Relaxed point defects in HfTaN2 (Pbcm)

Each is one defect in a periodic cell, named by the atoms that it adds and removes. Nearby atoms may have rearranged, and its site needn't be the most stable one. Unless it was free, the lattice is the bulk crystal's, which may come from another functional.

O in place of one N atom (Hf16N31OTa16), relaxed in r2SCAN:
64
Lattice="-6.0957 5.2655 -5.5176 -6.0957 5.2655 5.5176 6.0957 5.2655 5.5176" pbc="T T T"
Hf -5.317 5.701 -4.14
N -6.898 6.581 -2.758
N -3.774 6.582 -2.751
Ta -2.302 2.186 -1.376
Ta -3.788 4.818 -1.368
Ta -2.298 7.449 -1.377
Ta -8.392 7.45 -1.377
Hf -5.319 7.467 -1.375
N -0.805 1.319 0.001
N -2.322 3.95 0.004
N -6.9 6.584 0.001
N -3.769 6.584 0.001
N -0.803 6.584 0.001
N -8.403 9.235 0.003
N -5.296 9.234 -0.001
N -2.322 9.218 -0.001
Hf -0.774 3.066 1.375
Hf -5.319 5.701 1.378
Ta -2.298 5.719 1.38
Hf 0.784 5.701 1.377
Hf -6.868 8.339 1.379
Hf -0.772 8.334 1.377
Ta -3.788 8.351 1.371
Ta -8.426 10.959 1.419
Hf -5.298 10.957 1.417
Ta -2.302 10.983 1.379
N 0.812 3.948 2.755
N -2.32 3.952 2.758
N -6.898 6.587 2.761
N -3.774 6.586 2.754
N -0.803 6.585 2.77
N 2.331 6.586 2.755
N -8.419 9.214 2.766
N -5.279 9.216 2.763
N -2.323 9.22 2.754
N 0.816 9.218 2.758
N -6.899 11.848 2.75
N -3.765 11.847 2.765
Ta -3.783 4.823 4.144
Hf -0.773 4.815 4.105
Ta 2.303 4.825 4.142
Hf -5.317 7.467 4.143
Ta -2.33 7.474 4.101
Hf 0.798 7.477 4.103
Hf -6.868 10.099 4.144
Ta -3.786 10.084 4.148
Hf -0.772 10.095 4.141
Hf -5.312 12.733 4.143
N -3.744 6.584 5.519
O -0.799 6.584 5.519
N 2.312 6.584 5.519
N -5.282 9.216 5.519
N -2.307 9.199 5.517
N 0.799 9.199 5.521
N -3.764 11.85 5.519
N -5.283 14.484 5.519
Ta -3.783 8.345 6.894
Ta 2.303 8.344 6.896
Hf -0.772 8.353 6.934
Ta -2.296 10.983 6.897
Ta -3.786 13.615 6.89
N -2.32 9.216 8.28
N 0.812 9.221 8.283
Hf -0.775 10.102 9.663

C in place of one N atom (CHf16N31Ta16), relaxed in r2SCAN:
64
Lattice="-6.0957 5.2655 -5.5176 -6.0957 5.2655 5.5176 6.0957 5.2655 5.5176" pbc="T T T"
Hf -5.326 5.691 -4.154
N -6.906 6.587 -2.76
N -3.772 6.581 -2.75
Ta -2.311 2.179 -1.38
Ta -3.786 4.812 -1.384
Ta -8.401 7.448 -1.38
Ta -2.308 7.44 -1.381
Hf -5.314 7.464 -1.385
N -0.823 1.316 0
N -2.325 3.951 0
N -6.899 6.582 0
N -3.771 6.582 0
N -0.806 6.582 0
N -8.41 9.2 0.001
N -5.288 9.213 -0.002
N -2.325 9.213 0
Hf -0.784 3.07 1.379
Hf -5.314 5.7 1.385
Ta -2.308 5.723 1.381
Hf 0.778 5.698 1.379
Hf -6.87 8.325 1.382
Hf -0.781 8.329 1.386
Ta -3.786 8.352 1.384
Ta -8.411 10.981 1.358
Hf -5.312 10.968 1.379
Ta -2.311 10.985 1.38
N -2.318 3.95 2.759
N 0.802 3.948 2.754
N -6.906 6.576 2.76
N -3.772 6.583 2.75
N -0.801 6.576 2.759
N 2.325 6.578 2.759
N -8.419 9.205 2.759
N -5.289 9.223 2.755
N -2.323 9.225 2.758
N 0.807 9.206 2.763
N -6.897 11.853 2.759
N -3.771 11.851 2.759
Hf -0.775 4.833 4.136
Ta 2.307 4.807 4.133
Hf 0.783 7.462 4.138
Hf -6.877 10.1 4.131
Ta -3.786 10.088 4.136
Hf -0.774 10.104 4.136
Hf -5.318 12.732 4.139
Ta -3.787 4.823 4.164
Ta -2.315 7.448 4.16
Hf -5.326 7.472 4.154
C -3.775 6.582 5.518
N -0.788 6.582 5.518
N 2.322 6.582 5.518
N -5.297 9.23 5.514
N -2.315 9.229 5.517
N 0.808 9.216 5.519
N -3.771 11.847 5.518
N -5.297 14.464 5.521
Ta -3.787 8.34 6.871
Hf -0.775 8.331 6.899
Ta 2.307 8.356 6.903
Ta -2.306 10.981 6.898
Ta -3.786 13.606 6.9
N -2.318 9.214 8.276
N 0.802 9.216 8.281
Hf -0.784 10.094 9.657

B in place of one N atom (BHf16N31Ta16), relaxed in r2SCAN:
64
Lattice="-6.0957 5.2655 -5.5176 -6.0957 5.2655 5.5176 6.0957 5.2655 5.5176" pbc="T T T"
Hf -5.35 5.677 -4.154
N -6.909 6.593 -2.759
N -3.771 6.58 -2.744
Ta -2.315 2.179 -1.379
Ta -3.784 4.815 -1.388
Ta -8.398 7.444 -1.38
Ta -2.312 7.434 -1.386
Hf -5.311 7.464 -1.392
N -0.839 1.316 0
N -2.329 3.953 0.002
N -6.897 6.582 0
N -3.769 6.582 0
N -0.807 6.582 0
N -8.404 9.188 -0.001
N -5.286 9.212 -0.005
N -2.329 9.211 -0.002
Ta -8.392 10.96 1.347
Hf -0.787 3.072 1.373
Hf -5.311 5.7 1.392
Ta -2.312 5.73 1.386
Hf 0.776 5.703 1.376
Hf -6.863 8.322 1.378
Ta -3.784 8.349 1.388
Hf -0.787 8.326 1.388
Hf -5.307 10.968 1.378
Ta -2.315 10.985 1.379
N -3.771 6.583 2.744
N -5.289 9.234 2.75
N -2.309 3.946 2.755
N 0.792 3.951 2.751
N -6.909 6.571 2.759
N -0.794 6.57 2.757
N 2.326 6.575 2.757
N -8.419 9.19 2.762
N -2.323 9.239 2.755
N 0.807 9.195 2.768
N -6.89 11.86 2.761
N -3.77 11.854 2.76
Hf -0.774 4.833 4.135
Ta 2.308 4.802 4.128
Hf 0.788 7.461 4.14
Hf -6.882 10.103 4.13
Ta -3.784 10.095 4.134
Hf -0.767 10.108 4.139
Hf -5.319 12.727 4.141
Ta -3.79 4.801 4.18
Hf -5.35 7.487 4.154
Ta -2.296 7.469 4.171
B -3.781 6.582 5.518
N -0.773 6.582 5.518
N 2.321 6.582 5.518
N -5.306 9.246 5.513
N -2.308 9.242 5.518
N 0.809 9.217 5.522
N -3.768 11.847 5.518
N -5.306 14.449 5.523
Hf -0.774 8.33 6.9
Ta -3.79 8.363 6.855
Ta 2.308 8.362 6.907
Ta -2.302 10.985 6.898
Ta -3.784 13.6 6.901
N -2.309 9.217 8.28
N 0.792 9.213 8.285
Hf -0.787 10.092 9.662

As in place of one N atom (AsHf16N31Ta16), relaxed in r2SCAN:
64
Lattice="-6.0957 5.2655 -5.5176 -6.0957 5.2655 5.5176 6.0957 5.2655 5.5176" pbc="T T T"
Hf -5.43 5.64 -4.022
N -6.923 6.601 -2.737
N -3.766 6.572 -2.683
Ta -2.316 2.193 -1.374
Ta -3.782 4.828 -1.362
Ta -8.391 7.428 -1.373
Ta -2.312 7.444 -1.364
Hf -5.314 7.472 -1.369
N -0.823 1.319 0.001
N -2.319 3.948 0.006
N -6.892 6.584 0.001
N -3.774 6.584 0.001
N -0.803 6.584 0.001
N -8.411 9.19 0
N -5.282 9.22 -0.002
N -2.319 9.22 -0.003
Hf -0.779 3.073 1.37
Hf -5.314 5.696 1.372
Ta -2.312 5.724 1.367
Hf 0.775 5.724 1.378
Hf -6.858 8.331 1.363
Ta -3.782 8.34 1.365
Hf -0.782 8.323 1.363
Hf -5.3 10.965 1.374
Ta -2.316 10.975 1.377
Ta -8.282 10.899 1.505
N -2.29 3.93 2.74
N -6.923 6.567 2.74
N -3.766 6.596 2.686
N -0.769 6.567 2.737
N -5.278 9.252 2.744
N -2.323 9.261 2.736
N 0.778 3.977 2.781
N 2.328 6.586 2.763
N -8.419 9.173 2.785
N 0.818 9.182 2.776
N -3.767 11.848 2.757
N -6.865 11.867 2.783
Ta -3.792 4.668 4.05
Hf -5.429 7.528 4.025
Ta -2.187 7.534 4.015
Hf -0.775 4.834 4.15
Ta 2.31 4.815 4.146
Hf 0.796 7.468 4.146
Ta -3.785 10.099 4.138
Hf -5.321 12.71 4.143
Hf -6.878 10.11 4.158
Hf -0.762 10.103 4.157
As -3.764 6.584 5.519
N -0.776 6.584 5.519
N 2.332 6.584 5.519
N -5.298 9.239 5.521
N -2.315 9.244 5.521
N 0.813 9.214 5.522
N -3.769 11.85 5.519
N -5.298 14.46 5.517
Hf -0.775 8.334 6.888
Ta 2.31 8.353 6.892
Ta -2.296 11.006 6.893
Ta -3.785 13.6 6.9
Ta -3.793 8.5 6.988
N -2.29 9.238 8.298
N 0.778 9.191 8.257
Hf -0.779 10.095 9.668

Cl in place of one N atom (ClHf16N31Ta16), relaxed in r2SCAN:
64
Lattice="-6.0957 5.2655 -5.5176 -6.0957 5.2655 5.5176 6.0957 5.2655 5.5176" pbc="T T T"
Hf -5.331 5.702 -4.144
N -6.897 6.575 -2.761
N -3.8 6.598 -2.735
Ta -2.286 2.19 -1.374
Ta -3.783 4.831 -1.359
Ta -8.386 7.441 -1.373
Ta -2.291 7.447 -1.365
Hf -5.322 7.455 -1.372
N -0.808 1.319 0.001
N -2.326 3.947 0.003
N -6.898 6.584 0.001
N -3.771 6.584 0.001
N -0.803 6.584 0.001
N -8.398 9.236 0.002
N -5.3 9.239 -0.003
N -2.326 9.221 0
Hf -0.777 3.06 1.36
Hf -5.322 5.713 1.375
Ta -2.29 5.721 1.367
Hf 0.783 5.7 1.365
Hf -6.863 8.342 1.375
Ta -3.783 8.337 1.362
Hf -0.768 8.332 1.366
Ta -2.286 10.978 1.377
Ta -8.501 10.904 1.498
Hf -5.217 10.922 1.489
N -2.346 3.939 2.739
N 0.835 3.931 2.734
N -3.8 6.57 2.738
N -0.806 6.581 2.728
N 2.352 6.574 2.739
N -2.32 9.248 2.739
N 0.815 9.236 2.746
N -6.897 6.593 2.764
N -8.416 9.186 2.782
N -5.281 9.198 2.775
N -6.901 11.853 2.793
N -3.744 11.859 2.782
Hf -0.765 4.721 4.004
Ta -2.406 7.53 4.022
Hf 0.879 7.512 4.032
Ta -3.791 4.825 4.15
Ta 2.306 4.823 4.147
Hf -5.331 7.466 4.147
Hf -0.767 10.092 4.145
Hf -6.863 10.102 4.155
Ta -3.793 10.095 4.16
Hf -5.313 12.733 4.156
N -3.75 6.584 5.519
Cl -0.827 6.584 5.519
N 2.313 6.584 5.519
N -5.28 9.212 5.52
N -2.302 9.197 5.518
N 0.796 9.195 5.523
N -3.759 11.85 5.519
N -5.28 14.487 5.518
Ta -3.791 8.343 6.888
Ta 2.306 8.345 6.891
Ta -2.291 10.993 6.894
Ta -3.793 13.603 6.878
Hf -0.765 8.447 7.034
N -2.346 9.229 8.299
N 0.835 9.237 8.304
Hf -0.777 10.108 9.678

F in place of one N atom (FHf16N31Ta16), relaxed in r2SCAN:
64
Lattice="-6.0957 5.2655 -5.5176 -6.0957 5.2655 5.5176 6.0957 5.2655 5.5176" pbc="T T T"
Hf -5.332 5.7 -4.145
N -6.898 6.579 -2.757
N -3.793 6.589 -2.742
Ta -2.294 2.189 -1.374
Ta -3.787 4.826 -1.363
Ta -2.293 7.445 -1.379
Ta -8.389 7.451 -1.372
Hf -5.322 7.462 -1.372
N -0.81 1.319 0.001
N -2.325 3.951 0.005
N -6.9 6.584 0.001
N -3.767 6.584 0.001
N -0.802 6.584 0.001
N -2.325 9.217 -0.002
N -8.391 9.251 0.007
N -5.307 9.253 -0.001
Hf -0.778 3.065 1.37
Hf -5.322 5.706 1.375
Ta -2.293 5.723 1.382
Hf 0.781 5.7 1.375
Hf -6.865 8.341 1.375
Ta -3.787 8.342 1.366
Hf -0.773 8.334 1.375
Ta -2.294 10.98 1.376
Ta -8.489 10.919 1.467
Hf -5.256 10.938 1.472
N 0.82 3.939 2.745
N -3.793 6.579 2.744
N 2.343 6.582 2.746
N -2.324 9.237 2.745
N -6.902 11.846 2.73
N -2.327 3.949 2.752
N -6.898 6.589 2.76
N -0.806 6.587 2.791
N -8.419 9.196 2.776
N -5.278 9.208 2.77
N 0.817 9.226 2.751
N -3.753 11.852 2.775
Hf 0.84 7.496 4.048
Hf -0.77 4.77 4.055
Ta 2.301 4.827 4.145
Hf -5.332 7.468 4.148
Ta -2.394 7.515 4.054
Hf -6.868 10.099 4.146
Hf -0.769 10.092 4.146
Hf -5.314 12.734 4.145
Ta -3.785 4.829 4.15
Ta -3.792 10.095 4.16
N -3.728 6.584 5.519
F -0.7 6.584 5.519
N 2.295 6.584 5.519
N -5.285 9.217 5.521
N -2.296 9.182 5.513
N 0.789 9.181 5.521
N -3.763 11.85 5.519
N -5.285 14.482 5.517
Ta -3.785 8.339 6.888
Ta 2.301 8.341 6.893
Ta -2.293 10.982 6.892
Ta -3.792 13.604 6.878
Hf -0.77 8.398 6.983
N -2.327 9.219 8.286
N 0.82 9.229 8.293
Hf -0.778 10.103 9.668

S in place of one N atom (Hf16N31STa16), relaxed in r2SCAN:
64
Lattice="-6.0957 5.2655 -5.5176 -6.0957 5.2655 5.5176 6.0957 5.2655 5.5176" pbc="T T T"
Hf -5.401 5.658 -4.046
N -6.915 6.594 -2.74
N -3.768 6.578 -2.705
Ta -2.308 2.193 -1.374
Ta -3.786 4.829 -1.363
Ta -8.393 7.433 -1.375
Ta -2.309 7.449 -1.366
Hf -5.316 7.472 -1.366
N -0.805 1.319 0.001
N -2.32 3.947 0.005
N -6.9 6.584 0.001
N -3.772 6.584 0.001
N -0.803 6.584 0.001
N -8.416 9.207 -0.001
N -5.284 9.222 -0.002
N -2.32 9.221 -0.003
Hf -0.775 3.069 1.375
Hf -5.316 5.697 1.369
Ta -2.309 5.719 1.369
Hf 0.776 5.719 1.378
Hf -6.861 8.334 1.365
Ta -3.786 8.339 1.366
Hf -0.779 8.329 1.363
Hf -5.307 10.963 1.376
Ta -2.308 10.975 1.377
Ta -8.306 10.917 1.482
N -2.3 3.936 2.745
N -6.915 6.574 2.743
N -3.768 6.59 2.708
N -0.78 6.573 2.741
N -5.278 9.238 2.749
N -2.324 9.247 2.741
N 0.787 3.971 2.777
N 2.328 6.588 2.762
N -8.419 9.187 2.779
N 0.817 9.196 2.772
N -3.768 11.846 2.758
N -6.876 11.86 2.78
Hf -5.4 7.51 4.049
Ta -2.21 7.517 4.038
Ta -3.797 4.707 4.065
Hf -0.777 4.835 4.146
Ta 2.31 4.821 4.146
Hf 0.788 7.47 4.145
Ta -3.786 10.091 4.139
Hf -5.319 12.715 4.142
Hf -6.874 10.105 4.158
Hf -0.765 10.1 4.155
S -3.747 6.584 5.519
N -0.795 6.584 5.519
N 2.332 6.584 5.519
N -5.287 9.222 5.523
N -2.321 9.227 5.522
N 0.812 9.212 5.522
N -3.769 11.849 5.519
N -5.287 14.477 5.515
Hf -0.777 8.333 6.892
Ta 2.31 8.347 6.892
Ta -2.297 11.001 6.896
Ta -3.786 13.608 6.899
Ta -3.797 8.461 6.973
N -2.3 9.232 8.293
N 0.787 9.197 8.261
Hf -0.775 10.099 9.663

Se in place of one N atom (Hf16N31SeTa16), relaxed in r2SCAN:
64
Lattice="-6.0957 5.2655 -5.5176 -6.0957 5.2655 5.5176 6.0957 5.2655 5.5176" pbc="T T T"
Hf -5.339 5.701 -4.144
N -6.898 6.575 -2.759
N -3.81 6.605 -2.733
Ta -2.279 2.192 -1.375
Ta -3.777 4.838 -1.359
Ta -8.39 7.438 -1.371
Ta -2.292 7.443 -1.363
Hf -5.319 7.452 -1.373
N -0.809 1.319 0.001
N -2.321 3.949 0.003
N -6.897 6.584 0.001
N -3.771 6.584 0.001
N -0.803 6.584 0.001
N -8.408 9.216 0.003
N -5.286 9.223 -0.003
N -2.321 9.219 -0.001
Hf -0.778 3.058 1.359
Hf -5.319 5.716 1.376
Ta -2.291 5.725 1.366
Hf 0.783 5.701 1.365
Hf -6.862 8.336 1.371
Ta -3.777 8.33 1.362
Hf -0.768 8.33 1.367
Ta -2.279 10.976 1.378
Ta -8.527 10.895 1.516
Hf -5.19 10.911 1.499
N -2.355 3.934 2.736
N 0.844 3.926 2.731
N -3.81 6.563 2.736
N -0.807 6.577 2.698
N 2.36 6.568 2.736
N 0.811 9.245 2.746
N -2.318 9.257 2.737
N -6.898 6.593 2.762
N -8.414 9.177 2.783
N -5.284 9.189 2.775
N -6.903 11.856 2.822
N -3.736 11.865 2.785
Hf -0.765 4.702 3.981
Ta -2.431 7.538 4.005
Hf 0.906 7.523 4.022
Ta 2.315 4.816 4.149
Hf -5.339 7.467 4.147
Hf -0.766 10.098 4.15
Ta -3.798 4.819 4.155
Hf -6.863 10.103 4.153
Ta -3.795 10.097 4.16
Hf -5.312 12.733 4.155
N -3.776 6.584 5.519
Se -0.818 6.584 5.519
N 2.333 6.584 5.519
N -5.286 9.216 5.52
N -2.313 9.217 5.517
N 0.81 9.211 5.524
N -3.764 11.85 5.519
N -5.286 14.483 5.518
Ta -3.798 8.349 6.883
Ta 2.315 8.352 6.889
Ta -2.294 10.996 6.892
Ta -3.795 13.601 6.879
Hf -0.765 8.466 7.058
N -2.355 9.234 8.302
N 0.844 9.242 8.307
Hf -0.778 10.11 9.679

H in place of one N atom (HHf16N31Ta16), relaxed in r2SCAN:
64
Lattice="-6.0957 5.2655 -5.5176 -6.0957 5.2655 5.5176 6.0957 5.2655 5.5176" pbc="T T T"
Hf -5.313 5.687 -4.177
N -6.885 6.58 -2.769
N -3.762 6.582 -2.807
Ta -2.308 2.182 -1.381
Ta -3.783 4.824 -1.391
Ta -8.394 7.43 -1.385
Ta -2.307 7.445 -1.392
Hf -5.308 7.464 -1.393
N -0.843 1.315 0.001
N -2.324 3.95 0.003
N -6.891 6.576 0.002
N -3.765 6.579 0.002
N -0.816 6.577 0.002
N -8.391 9.161 -0.01
N -5.281 9.208 -0.005
N -2.325 9.209 -0.001
Ta -8.376 10.934 1.324
Hf -0.763 3.061 1.369
Hf -5.309 5.689 1.397
Ta -2.31 5.706 1.397
Hf 0.774 5.712 1.383
Hf -6.854 8.321 1.376
Ta -3.782 8.332 1.393
Hf -0.784 8.325 1.384
Hf -5.311 10.955 1.383
Ta -2.305 10.98 1.381
N -2.307 3.939 2.754
N 0.797 3.954 2.755
N -6.889 6.577 2.769
N -3.765 6.574 2.809
N -0.813 6.572 2.77
N 2.326 6.581 2.757
N -8.421 9.205 2.754
N -5.282 9.206 2.762
N -2.325 9.221 2.761
N 0.811 9.221 2.754
N -3.767 11.842 2.761
N -6.904 11.856 2.757
Hf -0.781 4.838 4.143
Ta 2.312 4.807 4.135
Hf 0.781 7.469 4.139
Hf -6.879 10.098 4.132
Ta -3.779 10.072 4.142
Hf -0.761 10.099 4.14
Hf -5.32 12.71 4.137
Ta -3.794 4.737 4.184
Hf -5.323 7.47 4.173
Ta -2.296 7.476 4.194
N -0.771 6.579 5.523
N 2.321 6.58 5.519
H -3.776 6.944 5.547
N 0.811 9.215 5.524
N -5.308 9.258 5.512
N -2.301 9.252 5.525
N -3.766 11.841 5.518
N -5.31 14.426 5.521
Hf -0.784 8.322 6.9
Ta -3.796 8.413 6.859
Ta 2.313 8.351 6.902
Ta -2.299 10.992 6.904
Ta -3.777 13.617 6.891
N -2.307 9.22 8.287
N 0.797 9.204 8.285
Hf -0.764 10.099 9.671
